Relaxed structures from a DFT study of these cases:
- a 2-atom Cu cluster on bare monoclinic ZrO2(-111)
- a single Cu adatom on bare monoclinic ZrO2(-111)
- a 3-atom Cu cluster on bare monoclinic ZrO2(-111)
- a 4-atom Cu cluster on bare monoclinic ZrO2(-111)
- a 5-atom Cu cluster on bare monoclinic ZrO2(-111)
- a 6-atom Cu cluster on bare monoclinic ZrO2(-111)

They can include metastable forms and reference structures, such as a clean host or a free molecule. Learned potentials proposed many of the starting structures, and made any amorphous part.

A clean slab (72 O and 36 Zr atoms), relaxed in r2SCAN+rVV10 with the first 36 atoms held:
108
Lattice="11.9703 0 0 -4.9808 11.1149 0 0 0 27.3" pbc="T T F"
O 8.003 3.232 2
O 2.352 6.937 2
O -3.298 10.642 2
O 10.682 0.442 2.446
O 5.031 4.147 2.446
O -0.619 7.852 2.446
O 4.436 0.532 2.537
O -1.214 4.237 2.537
O 5.106 7.942 2.537
O 8.232 0.659 2.926
Zr 9.528 2.347 2.899
O 2.582 4.364 2.926
Zr 3.877 6.052 2.899
O -3.069 8.069 2.926
Zr -1.773 9.757 2.899
O 1.8 2.027 3.142
O 8.12 5.732 3.142
O 2.47 9.437 3.142
Zr 3.832 2.599 3.155
Zr -1.819 6.304 3.155
Zr 4.501 10.009 3.155
Zr 6.307 0.128 3.431
Zr 0.589 0.353 3.428
Zr 0.657 3.833 3.431
Zr 6.909 4.058 3.428
Zr 6.976 7.538 3.431
Zr 1.258 7.763 3.428
O 5.876 2.143 3.948
O 0.226 5.848 3.948
O 6.546 9.553 3.948
O -0.562 2.257 4.149
O 5.758 5.962 4.149
O 0.108 9.667 4.149
O 8.593 3.098 4.498
O 2.943 6.803 4.498
O -2.708 10.508 4.498
O 3.776 2.958 5.138
O -1.874 6.663 5.138
O 4.446 10.368 5.138
O 6.693 0.215 5.511
O 1.043 3.92 5.511
O 7.363 7.625 5.511
O 0.241 0.303 5.739
O 6.561 4.008 5.739
O 0.911 7.713 5.739
Zr 5.541 2.069 6.05
Zr -0.11 5.774 6.05
Zr 6.21 9.479 6.05
O 4.25 0.473 6.2
O -1.4 4.178 6.2
O 4.92 7.883 6.2
Zr -0.278 2.291 6.29
Zr 6.042 5.995 6.29
Zr 0.391 9.7 6.29
Zr 8.618 3.61 6.518
Zr 2.967 7.315 6.518
Zr -2.683 11.02 6.518
O 9.74 1.723 6.608
O 4.089 5.428 6.608
O -1.561 9.133 6.608
Zr 8.449 0.127 6.758
Zr 2.799 3.832 6.758
Zr -2.852 7.537 6.758
O 1.778 1.893 7.07
O 8.098 5.598 7.07
O 2.448 9.303 7.07
O 7.297 1.98 7.296
O 1.646 5.686 7.296
O -4.004 9.39 7.296
O 4.562 2.941 7.669
O -1.088 6.646 7.669
O 5.232 10.351 7.669
O -0.253 2.807 8.31
O 6.067 6.512 8.31
O 0.417 10.217 8.31
O 8.902 3.644 8.659
O 3.252 7.349 8.659
O -2.398 11.054 8.659
O 8.114 0.054 8.859
O 2.463 3.759 8.859
O -3.187 7.464 8.859
Zr 1.432 1.844 9.379
Zr 7.683 2.068 9.377
Zr 7.752 5.549 9.379
Zr 2.033 5.774 9.377
Zr 2.102 9.254 9.379
Zr -3.617 9.478 9.377
O 0.219 0.171 9.658
Zr 4.508 3.303 9.652
O 6.539 3.876 9.658
Zr -1.142 7.008 9.652
O 0.888 7.58 9.658
Zr 5.178 10.713 9.652
O 5.759 1.539 9.885
Zr -1.187 3.555 9.909
O 0.109 5.244 9.885
Zr 5.133 7.26 9.909
O 6.429 8.949 9.885
Zr -0.517 10.965 9.909
O 9.555 1.665 10.271
O 3.904 5.369 10.271
O -1.746 9.074 10.271
O 3.309 1.754 10.361
O -2.341 5.46 10.361
O 3.978 9.165 10.361
O 0.338 2.669 10.807
O 6.658 6.374 10.807
O 1.008 10.079 10.807

A slab (1 Cu, 72 O and 36 Zr atoms, net moment 1 μB), relaxed in r2SCAN+rVV10 with the first 36 atoms held:
109
Lattice="11.9703 0 0 -4.9808 11.1149 0 0 0 27.3" pbc="T T F"
O 8.003 3.232 2
O 2.352 6.937 2
O -3.298 10.642 2
O 10.682 0.442 2.446
O 5.032 4.147 2.446
O -0.619 7.852 2.446
O 4.436 0.532 2.537
O -1.214 4.237 2.537
O 5.106 7.942 2.537
O 8.232 0.659 2.926
Zr 9.528 2.347 2.899
O 2.582 4.364 2.926
Zr 3.877 6.052 2.899
O -3.069 8.069 2.926
Zr -1.773 9.757 2.899
O 1.8 2.027 3.142
O 8.12 5.732 3.142
O 2.47 9.437 3.142
Zr 3.832 2.599 3.155
Zr -1.819 6.304 3.155
Zr 4.501 10.009 3.155
Zr 6.307 0.128 3.431
Zr 0.589 0.353 3.428
Zr 0.657 3.833 3.431
Zr 6.909 4.058 3.428
Zr 6.976 7.538 3.431
Zr 1.258 7.762 3.428
O 5.876 2.143 3.948
O 0.226 5.848 3.948
O 6.546 9.553 3.948
O -0.562 2.257 4.149
O 5.758 5.962 4.149
O 0.108 9.667 4.149
O 8.593 3.098 4.498
O 2.943 6.803 4.498
O -2.708 10.508 4.498
O 3.777 2.955 5.138
O -1.869 6.668 5.136
O 4.443 10.377 5.138
O 6.698 0.215 5.513
O 1.045 3.919 5.51
O 7.361 7.623 5.51
O 0.245 0.309 5.736
O 6.56 4.006 5.738
O 0.914 7.715 5.74
Zr 5.546 2.066 6.048
Zr -0.108 5.776 6.048
Zr 6.198 9.491 6.063
O 4.253 0.473 6.2
O -1.403 4.182 6.182
O 4.919 7.879 6.193
Zr -0.284 2.293 6.286
Zr 6.042 6.001 6.284
Zr 0.398 9.706 6.289
Zr 8.617 3.614 6.509
Zr 2.969 7.317 6.519
Zr -2.679 11.012 6.509
O 9.743 1.735 6.624
O 4.085 5.43 6.603
O -1.555 9.133 6.607
Zr -2.852 7.538 6.75
Zr 8.469 0.117 6.783
Zr 2.804 3.841 6.75
O 1.779 1.892 7.072
O 8.094 5.604 7.059
O 2.446 9.306 7.079
O 7.299 1.978 7.301
O 1.643 5.684 7.297
O -3.991 9.387 7.279
O 4.558 2.941 7.67
O -1.089 6.638 7.675
O 5.212 10.335 7.669
O -0.225 2.881 8.299
O 6.062 6.514 8.306
O 0.423 10.226 8.312
O 8.903 3.669 8.645
O 3.248 7.345 8.654
O -2.376 11.065 8.655
O -3.193 7.471 8.848
O 8.124 0.058 8.899
O 2.459 3.758 8.856
Zr 1.462 1.825 9.3
O 0.206 0.187 9.412
Zr 7.663 2.086 9.374
Zr 7.741 5.564 9.363
Zr 2.028 5.774 9.376
Zr 2.101 9.252 9.377
Zr -3.631 9.483 9.358
O 6.532 3.885 9.643
O 0.884 7.576 9.646
Zr 4.501 3.308 9.652
Zr -1.144 7.021 9.653
Zr 5.16 10.699 9.738
O 5.745 1.549 9.904
Zr -1.224 3.589 9.868
O 0.119 5.231 9.937
Zr 5.128 7.262 9.914
O 6.428 8.952 9.869
Zr -0.514 10.963 9.915
O 9.519 1.754 10.273
O 3.9 5.369 10.267
O -2.344 5.468 10.342
O -1.746 9.074 10.251
O 3.286 1.762 10.352
O 3.965 9.127 10.373
O 0.273 2.563 10.829
O 6.657 6.378 10.801
O 1.001 10.068 10.808
Cu 11.512 1.005 11.723

A slab (1 Cu, 72 O and 36 Zr atoms, net moment 1 μB), relaxed in r2SCAN+rVV10 with the first 36 atoms held:
109
Lattice="11.9703 0 0 -4.9808 11.1149 0 0 0 27.3" pbc="T T F"
O 8.003 3.232 2
O 2.352 6.937 2
O -3.298 10.642 2
O 10.682 0.442 2.446
O 5.032 4.147 2.446
O -0.619 7.852 2.446
O 4.436 0.532 2.537
O -1.214 4.237 2.537
O 5.106 7.942 2.537
O 8.232 0.659 2.926
Zr 9.528 2.347 2.899
O 2.582 4.364 2.926
Zr 3.877 6.052 2.899
O -3.069 8.069 2.926
Zr -1.773 9.757 2.899
O 1.8 2.027 3.142
O 8.12 5.732 3.142
O 2.47 9.437 3.142
Zr 3.832 2.599 3.155
Zr -1.819 6.304 3.155
Zr 4.501 10.009 3.155
Zr 6.307 0.128 3.431
Zr 0.589 0.353 3.428
Zr 0.657 3.833 3.431
Zr 6.909 4.058 3.428
Zr 6.976 7.538 3.431
Zr 1.258 7.762 3.428
O 5.876 2.143 3.948
O 0.226 5.848 3.948
O 6.546 9.553 3.948
O -0.562 2.257 4.149
O 5.758 5.962 4.149
O 0.108 9.667 4.149
O 8.593 3.098 4.498
O 2.943 6.803 4.498
O -2.708 10.508 4.498
O 3.783 2.967 5.134
O -1.872 6.673 5.142
O 4.451 10.385 5.127
O 6.691 0.219 5.509
O 1.045 3.925 5.508
O 7.368 7.621 5.512
O 0.242 0.305 5.739
O 6.569 4.016 5.736
O 0.911 7.716 5.738
Zr 5.543 2.072 6.047
Zr -0.113 5.782 6.049
Zr 6.217 9.479 6.053
O 4.252 0.476 6.206
O -1.401 4.179 6.177
O 4.922 7.878 6.171
Zr -0.281 2.295 6.287
Zr 6.045 6.004 6.286
Zr 0.39 9.708 6.291
Zr 8.624 3.619 6.515
Zr 2.971 7.325 6.514
Zr -2.685 11.003 6.512
O 9.755 1.726 6.648
O 4.092 5.437 6.609
O -1.557 9.135 6.608
Zr 8.449 0.123 6.745
Zr 2.806 3.852 6.741
Zr -2.855 7.547 6.775
O 1.792 1.895 7.047
O 8.1 5.603 7.083
O 2.439 9.31 7.062
O 7.305 1.993 7.29
O 1.647 5.692 7.293
O -3.993 9.388 7.292
O 5.161 10.278 7.641
O 4.567 2.947 7.661
O -1.093 6.634 7.685
O -0.192 2.933 8.289
O 6.083 6.563 8.299
O 0.433 10.247 8.31
O 3.259 7.358 8.648
O 8.945 3.651 8.657
O -2.368 11.081 8.667
O 2.476 3.766 8.844
O 8.122 0.07 8.856
O -3.188 7.5 8.88
O 0.146 0.236 9.205
Zr 1.501 1.833 9.261
Zr 7.693 2.081 9.366
Zr 7.76 5.582 9.376
Zr 2.039 5.779 9.372
Zr 2.11 9.261 9.367
Zr -3.619 9.524 9.424
Zr 4.532 3.328 9.639
O 6.564 3.898 9.625
O 0.899 7.578 9.646
Zr 5.177 10.737 9.618
Zr -1.131 7.032 9.663
O 5.783 1.564 9.9
Zr -1.183 3.568 9.878
Zr 5.136 7.29 9.9
O 6.439 9.002 9.891
Zr -0.499 10.97 9.925
O 0.145 5.226 9.975
O 9.577 1.686 10.248
O -1.687 9.071 10.245
O 3.335 1.788 10.325
O 3.915 5.388 10.257
O -2.326 5.466 10.343
O 3.981 9.164 10.337
O 0.314 2.504 10.823
O 6.663 6.404 10.797
O 1.026 10.075 10.808
Cu 0.527 0.766 11.646

A slab (1 Cu, 72 O and 36 Zr atoms, net moment 1 μB), relaxed in r2SCAN+rVV10 with the first 36 atoms held:
109
Lattice="11.9703 0 0 -4.9808 11.1149 0 0 0 27.3" pbc="T T F"
O 8.003 3.232 2
O 2.352 6.937 2
O -3.298 10.642 2
O 10.682 0.442 2.446
O 5.032 4.147 2.446
O -0.619 7.852 2.446
O 4.436 0.532 2.537
O -1.214 4.237 2.537
O 5.106 7.942 2.537
O 8.232 0.659 2.926
Zr 9.528 2.347 2.899
O 2.582 4.364 2.926
Zr 3.877 6.052 2.899
O -3.069 8.069 2.926
Zr -1.773 9.757 2.899
O 1.8 2.027 3.142
O 8.12 5.732 3.142
O 2.47 9.437 3.142
Zr 3.832 2.599 3.155
Zr -1.819 6.304 3.155
Zr 4.501 10.009 3.155
Zr 6.307 0.128 3.431
Zr 0.589 0.353 3.428
Zr 0.657 3.833 3.431
Zr 6.909 4.058 3.428
Zr 6.976 7.538 3.431
Zr 1.258 7.762 3.428
O 5.876 2.143 3.948
O 0.226 5.848 3.948
O 6.546 9.553 3.948
O -0.562 2.257 4.149
O 5.758 5.962 4.149
O 0.108 9.667 4.149
O 8.593 3.098 4.498
O 2.943 6.803 4.498
O -2.708 10.508 4.498
O 3.768 2.943 5.135
O -1.879 6.649 5.142
O 4.441 10.361 5.139
O 6.689 0.201 5.513
O 1.038 3.921 5.508
O 7.362 7.618 5.515
O 0.242 0.3 5.737
O 6.562 4.01 5.733
O 0.914 7.713 5.734
Zr 5.55 2.068 6.056
Zr -0.115 5.769 6.051
Zr 6.207 9.48 6.05
O -1.399 4.176 6.229
O 4.925 7.881 6.224
O 4.263 0.468 6.26
Zr -0.273 2.29 6.288
Zr 6.043 5.99 6.291
Zr 0.388 9.692 6.293
Zr 8.609 3.592 6.531
Zr 2.968 7.307 6.506
Zr -2.687 11.01 6.512
O 9.747 1.722 6.6
O 4.077 5.44 6.58
O -1.577 9.127 6.571
Zr 8.449 0.143 6.763
Zr 2.797 3.835 6.752
Zr -2.854 7.528 6.764
O 1.786 1.886 7.067
O 8.098 5.585 7.084
O 2.449 9.299 7.087
O 7.303 1.978 7.286
O 1.644 5.686 7.3
O -4.007 9.384 7.302
O 4.569 3.012 7.632
O -1.072 6.671 7.675
O 5.237 10.36 7.667
O -0.238 2.796 8.307
O 6.048 6.444 8.329
O 0.37 10.05 8.344
O 8.875 3.625 8.691
O 3.232 7.354 8.654
O -2.397 11.035 8.655
O 8.106 0.033 8.853
O 2.469 3.749 8.859
O -3.194 7.443 8.865
Zr 2.131 9.205 9.335
Zr 1.422 1.838 9.382
Zr 7.745 5.512 9.393
Zr 2.031 5.768 9.385
Zr -3.631 9.456 9.383
Zr 7.683 2.037 9.461
O 5.659 1.468 9.57
Zr 4.505 3.27 9.624
O 0.233 0.15 9.668
Zr -1.141 6.996 9.661
Zr 5.181 10.705 9.652
O 6.532 3.822 9.759
O 0.104 5.237 9.85
O 0.91 7.58 9.767
Zr -1.187 3.538 9.902
Zr 5.131 7.228 9.926
O 6.422 8.926 9.877
Zr -0.578 10.956 9.863
O 9.666 1.633 10.191
O 3.894 5.379 10.272
O -1.757 9.066 10.286
O 3.306 1.733 10.373
O -2.337 5.452 10.362
O 3.968 9.141 10.363
O 0.354 2.677 10.807
O 6.662 6.364 10.819
O 1.045 10.155 10.857
Cu 6.978 0.449 11.664

A clean slab (72 O and 36 Zr atoms), relaxed in PBEsol with the first 36 atoms held:
108
Lattice="11.9703 0 0 -4.9808 11.1149 0 0 0 27.3" pbc="T T F"
O 8.003 3.232 2
O 2.352 6.937 2
O -3.298 10.642 2
O 10.682 0.442 2.446
O 5.031 4.147 2.446
O -0.619 7.852 2.446
O 4.436 0.532 2.537
O -1.214 4.237 2.537
O 5.106 7.942 2.537
O 8.232 0.659 2.926
Zr 9.528 2.347 2.899
O 2.582 4.364 2.926
Zr 3.877 6.052 2.899
O -3.069 8.069 2.926
Zr -1.773 9.757 2.899
O 1.8 2.027 3.142
O 8.12 5.732 3.142
O 2.47 9.437 3.142
Zr 3.832 2.599 3.155
Zr -1.819 6.304 3.155
Zr 4.501 10.009 3.155
Zr 6.307 0.128 3.431
Zr 0.589 0.353 3.428
Zr 0.657 3.833 3.431
Zr 6.909 4.058 3.428
Zr 6.976 7.538 3.431
Zr 1.258 7.763 3.428
O 5.876 2.143 3.948
O 0.226 5.848 3.948
O 6.546 9.553 3.948
O -0.562 2.257 4.149
O 5.758 5.962 4.149
O 0.108 9.667 4.149
O 8.593 3.098 4.498
O 2.943 6.803 4.498
O -2.708 10.508 4.498
O 3.774 2.951 5.132
O -1.877 6.656 5.132
O 4.443 10.361 5.132
O 6.688 0.214 5.504
O 1.038 3.919 5.504
O 7.358 7.624 5.504
O 0.242 0.3 5.727
O 6.561 4.005 5.727
O 0.911 7.71 5.727
Zr 5.535 2.061 6.036
Zr -0.115 5.766 6.036
Zr 6.205 9.471 6.036
O 4.247 0.469 6.195
O -1.403 4.174 6.195
O 4.917 7.879 6.195
Zr -0.277 2.29 6.277
Zr 6.043 5.995 6.277
Zr 0.392 9.7 6.277
Zr 8.611 3.607 6.51
Zr 2.961 7.312 6.51
Zr -2.689 11.017 6.51
O 9.738 1.722 6.595
O 4.088 5.427 6.595
O -1.562 9.132 6.595
Zr 8.449 0.13 6.75
Zr 2.798 3.835 6.75
Zr -2.852 7.54 6.75
O 1.772 1.891 7.057
O 8.092 5.596 7.057
O 2.442 9.301 7.057
O 7.297 1.978 7.28
O 1.647 5.683 7.28
O -4.004 9.388 7.28
O 4.559 2.945 7.647
O -1.092 6.65 7.647
O 5.228 10.355 7.647
O -0.254 2.807 8.29
O 6.066 6.512 8.29
O 0.416 10.217 8.29
O 8.893 3.642 8.645
O 3.243 7.347 8.645
O -2.407 11.052 8.645
O 8.107 0.05 8.839
O 2.457 3.755 8.839
O -3.193 7.459 8.839
Zr 1.425 1.836 9.353
Zr 7.682 2.066 9.354
Zr 7.745 5.541 9.353
Zr 2.031 5.771 9.354
Zr 2.095 9.246 9.353
Zr -3.619 9.476 9.354
O 0.214 0.162 9.637
Zr 4.503 3.296 9.624
O 6.534 3.867 9.637
Zr -1.147 7.001 9.624
O 0.884 7.572 9.637
Zr 5.173 10.706 9.624
O 5.756 1.536 9.868
Zr -1.187 3.551 9.881
O 0.106 5.241 9.868
Zr 5.133 7.256 9.881
O 6.426 8.946 9.868
Zr -0.517 10.961 9.881
O 9.552 1.658 10.236
O 3.901 5.363 10.236
O -1.749 9.068 10.236
O 3.307 1.752 10.324
O -2.343 5.457 10.324
O 3.977 9.162 10.324
O 0.328 2.658 10.779
O 6.648 6.363 10.779
O 0.997 10.068 10.779

A slab (1 Cu, 72 O and 36 Zr atoms, net moment 1 μB), relaxed in PBEsol with the first 36 atoms held:
109
Lattice="11.9703 0 0 -4.9808 11.1149 0 0 0 27.3" pbc="T T F"
O 8.003 3.232 2
O 2.352 6.937 2
O -3.298 10.642 2
O 10.682 0.442 2.446
O 5.032 4.147 2.446
O -0.619 7.852 2.446
O 4.436 0.532 2.537
O -1.214 4.237 2.537
O 5.106 7.942 2.537
O 8.232 0.659 2.926
Zr 9.528 2.347 2.899
O 2.582 4.364 2.926
Zr 3.877 6.052 2.899
O -3.069 8.069 2.926
Zr -1.773 9.757 2.899
O 1.8 2.027 3.142
O 8.12 5.732 3.142
O 2.47 9.437 3.142
Zr 3.832 2.599 3.155
Zr -1.819 6.304 3.155
Zr 4.501 10.009 3.155
Zr 6.307 0.128 3.431
Zr 0.589 0.353 3.428
Zr 0.657 3.833 3.431
Zr 6.909 4.058 3.428
Zr 6.976 7.538 3.431
Zr 1.258 7.762 3.428
O 5.876 2.143 3.948
O 0.226 5.848 3.948
O 6.546 9.553 3.948
O -0.562 2.257 4.149
O 5.758 5.962 4.149
O 0.108 9.667 4.149
O 8.593 3.098 4.498
O 2.943 6.803 4.498
O -2.708 10.508 4.498
O 3.767 2.94 5.128
O -1.88 6.644 5.136
O 4.44 10.354 5.133
O 6.684 0.201 5.505
O 1.034 3.921 5.501
O 7.357 7.619 5.508
O 0.243 0.298 5.726
O 6.562 4.008 5.723
O 0.915 7.711 5.725
Zr 5.545 2.061 6.041
Zr -0.12 5.762 6.037
Zr 6.201 9.474 6.037
O 4.258 0.466 6.244
O -1.402 4.174 6.219
O 4.922 7.879 6.214
Zr -0.271 2.29 6.275
Zr 6.045 5.991 6.278
Zr 0.389 9.693 6.281
Zr 8.603 3.591 6.522
Zr 2.962 7.305 6.498
Zr -2.692 11.009 6.504
O 9.747 1.724 6.589
O 4.078 5.44 6.574
O -1.577 9.127 6.564
Zr 2.798 3.84 6.745
Zr 8.451 0.148 6.752
Zr -2.854 7.533 6.756
O 1.779 1.886 7.055
O 8.092 5.584 7.071
O 2.443 9.299 7.075
O 7.303 1.976 7.267
O 1.645 5.684 7.283
O -4.005 9.383 7.284
O 4.563 3.006 7.615
O 5.235 10.366 7.646
O -1.077 6.67 7.654
O -0.24 2.803 8.288
O 6.052 6.454 8.307
O 0.375 10.072 8.324
O 3.225 7.357 8.639
O -2.403 11.038 8.642
O 8.871 3.627 8.675
O 8.106 0.035 8.828
O 2.465 3.75 8.84
O -3.199 7.444 8.845
Zr 2.128 9.204 9.31
Zr 1.417 1.835 9.355
Zr 7.685 2.038 9.434
Zr 7.741 5.508 9.366
Zr 2.031 5.772 9.361
Zr -3.63 9.459 9.359
O 0.227 0.15 9.639
O 5.66 1.475 9.574
Zr 4.499 3.269 9.599
Zr -1.145 6.994 9.632
Zr 5.176 10.706 9.626
O 6.528 3.821 9.73
O 0.903 7.581 9.729
O 0.105 5.241 9.843
Zr -0.578 10.96 9.841
Zr -1.185 3.54 9.875
Zr 5.135 7.23 9.896
O 6.424 8.931 9.868
O 9.659 1.634 10.17
O 3.893 5.381 10.236
O -1.758 9.063 10.25
O 3.302 1.738 10.338
O -2.338 5.453 10.326
O 3.972 9.14 10.321
O 0.345 2.67 10.779
O 6.655 6.357 10.79
O 1.031 10.137 10.835
Cu 6.989 0.428 11.604

A clean slab (72 O and 36 Zr atoms), relaxed in rev-vdW-DF2 with the first 36 atoms held:
108
Lattice="11.9703 0 0 -4.9808 11.1149 0 0 0 27.3" pbc="T T F"
O 8.003 3.232 2
O 2.352 6.937 2
O -3.298 10.642 2
O 10.682 0.442 2.446
O 5.031 4.147 2.446
O -0.619 7.852 2.446
O 4.436 0.532 2.537
O -1.214 4.237 2.537
O 5.106 7.942 2.537
O 8.232 0.659 2.926
Zr 9.528 2.347 2.899
O 2.582 4.364 2.926
Zr 3.877 6.052 2.899
O -3.069 8.069 2.926
Zr -1.773 9.757 2.899
O 1.8 2.027 3.142
O 8.12 5.732 3.142
O 2.47 9.437 3.142
Zr 3.832 2.599 3.155
Zr -1.819 6.304 3.155
Zr 4.501 10.009 3.155
Zr 6.307 0.128 3.431
Zr 0.589 0.353 3.428
Zr 0.657 3.833 3.431
Zr 6.909 4.058 3.428
Zr 6.976 7.538 3.431
Zr 1.258 7.763 3.428
O 5.876 2.143 3.948
O 0.226 5.848 3.948
O 6.546 9.553 3.948
O -0.562 2.257 4.149
O 5.758 5.962 4.149
O 0.108 9.667 4.149
O 8.593 3.098 4.498
O 2.943 6.803 4.498
O -2.708 10.508 4.498
O 3.771 2.956 5.148
O -1.879 6.661 5.148
O 4.441 10.366 5.148
O 6.695 0.216 5.519
O 1.045 3.921 5.519
O 7.364 7.626 5.519
O 0.237 0.299 5.75
O 6.557 4.004 5.75
O 0.907 7.709 5.75
Zr 5.537 2.066 6.058
Zr -0.113 5.771 6.058
Zr 6.207 9.476 6.058
O 4.245 0.469 6.214
O -1.405 4.174 6.214
O 4.915 7.879 6.214
Zr -0.277 2.292 6.303
Zr 6.043 5.997 6.303
Zr 0.393 9.702 6.303
Zr 8.61 3.602 6.533
Zr 2.959 7.307 6.533
Zr -2.691 11.012 6.533
O 9.738 1.718 6.62
O 4.088 5.423 6.62
O -1.563 9.128 6.62
Zr 8.447 0.121 6.779
Zr 2.797 3.826 6.779
Zr -2.853 7.531 6.779
O 1.774 1.889 7.087
O 8.094 5.594 7.087
O 2.443 9.299 7.087
O 7.29 1.973 7.32
O 1.639 5.678 7.32
O -4.011 9.383 7.32
O 4.562 2.933 7.694
O -1.088 6.638 7.694
O 5.232 10.343 7.694
O -0.262 2.798 8.338
O 6.058 6.503 8.338
O 0.408 10.208 8.338
O 8.9 3.64 8.682
O 3.25 7.345 8.682
O -2.401 11.05 8.682
O 8.108 0.045 8.887
O 2.458 3.75 8.887
O -3.192 7.455 8.887
Zr 1.425 1.837 9.411
Zr 7.679 2.063 9.408
Zr 7.745 5.542 9.411
Zr 2.028 5.768 9.408
Zr 2.094 9.246 9.411
Zr -3.622 9.473 9.408
O 0.211 0.163 9.694
Zr 4.5 3.291 9.686
O 6.531 3.868 9.694
Zr -1.151 6.996 9.686
O 0.881 7.572 9.694
Zr 5.169 10.701 9.686
O 5.755 1.528 9.925
Zr -1.195 3.543 9.948
O 0.104 5.234 9.925
Zr 5.125 7.248 9.948
O 6.424 8.938 9.925
Zr -0.526 10.953 9.948
O 9.544 1.657 10.315
O 3.894 5.362 10.315
O -1.756 9.067 10.315
O 3.301 1.744 10.406
O -2.35 5.449 10.406
O 3.97 9.154 10.406
O 0.333 2.656 10.851
O 6.653 6.361 10.851
O 1.003 10.066 10.851

A slab (1 Cu, 72 O and 36 Zr atoms, net moment 1 μB), relaxed in rev-vdW-DF2 with the first 36 atoms held:
109
Lattice="11.9703 0 0 -4.9808 11.1149 0 0 0 27.3" pbc="T T F"
O 8.003 3.232 2
O 2.352 6.937 2
O -3.298 10.642 2
O 10.682 0.442 2.446
O 5.032 4.147 2.446
O -0.619 7.852 2.446
O 4.436 0.532 2.537
O -1.214 4.237 2.537
O 5.106 7.942 2.537
O 8.232 0.659 2.926
Zr 9.528 2.347 2.899
O 2.582 4.364 2.926
Zr 3.877 6.052 2.899
O -3.069 8.069 2.926
Zr -1.773 9.757 2.899
O 1.8 2.027 3.142
O 8.12 5.732 3.142
O 2.47 9.437 3.142
Zr 3.832 2.599 3.155
Zr -1.819 6.304 3.155
Zr 4.501 10.009 3.155
Zr 6.307 0.128 3.431
Zr 0.589 0.353 3.428
Zr 0.657 3.833 3.431
Zr 6.909 4.058 3.428
Zr 6.976 7.538 3.431
Zr 1.258 7.762 3.428
O 5.876 2.143 3.948
O 0.226 5.848 3.948
O 6.546 9.553 3.948
O -0.562 2.257 4.149
O 5.758 5.962 4.149
O 0.108 9.667 4.149
O 8.593 3.098 4.498
O 2.943 6.803 4.498
O -2.708 10.508 4.498
O 3.763 2.942 5.144
O 4.436 10.359 5.149
O -1.884 6.647 5.152
O 6.692 0.202 5.52
O 1.039 3.923 5.516
O 7.364 7.62 5.523
O 0.239 0.297 5.749
O 6.559 4.007 5.745
O 0.911 7.71 5.747
Zr 5.547 2.066 6.063
Zr -0.119 5.767 6.06
Zr 6.203 9.478 6.059
O -1.404 4.173 6.245
O 4.921 7.878 6.238
O 4.257 0.466 6.271
Zr -0.271 2.292 6.302
Zr 6.045 5.992 6.305
Zr 0.389 9.695 6.307
Zr 8.602 3.586 6.546
Zr 2.96 7.301 6.52
Zr -2.694 11.003 6.526
O 9.747 1.718 6.614
O 4.077 5.437 6.594
O -1.578 9.122 6.586
Zr 8.448 0.138 6.784
Zr 2.796 3.831 6.772
Zr -2.855 7.523 6.786
O 1.782 1.884 7.085
O 8.093 5.582 7.103
O 2.444 9.297 7.105
O 7.296 1.971 7.308
O 1.637 5.68 7.324
O -4.013 9.377 7.325
O 4.572 3.01 7.654
O -1.07 6.664 7.7
O 5.237 10.351 7.691
O -0.249 2.79 8.336
O 6.039 6.437 8.357
O 0.36 10.045 8.37
O 8.874 3.62 8.714
O 3.231 7.352 8.676
O -2.396 11.034 8.678
O 8.106 0.027 8.882
O 2.466 3.743 8.887
O -3.198 7.435 8.895
Zr 1.419 1.834 9.415
Zr 7.739 5.506 9.426
Zr 2.028 5.765 9.415
Zr 2.127 9.201 9.367
Zr -3.632 9.452 9.414
Zr 7.678 2.03 9.493
O 5.654 1.461 9.596
O 0.227 0.147 9.699
Zr 4.499 3.261 9.655
Zr -1.147 6.987 9.695
Zr 5.176 10.696 9.684
O 6.527 3.816 9.805
O 0.903 7.577 9.802
Zr -1.194 3.529 9.942
O 0.102 5.229 9.891
O 6.423 8.919 9.923
Zr -0.583 10.948 9.904
Zr 5.125 7.22 9.965
O 9.654 1.627 10.243
O 3.887 5.375 10.314
O -1.764 9.06 10.329
O 3.3 1.727 10.421
O -2.344 5.443 10.408
O 3.964 9.132 10.405
O 0.351 2.666 10.851
O 6.66 6.356 10.863
O 1.047 10.15 10.9
Cu 6.989 0.456 11.747
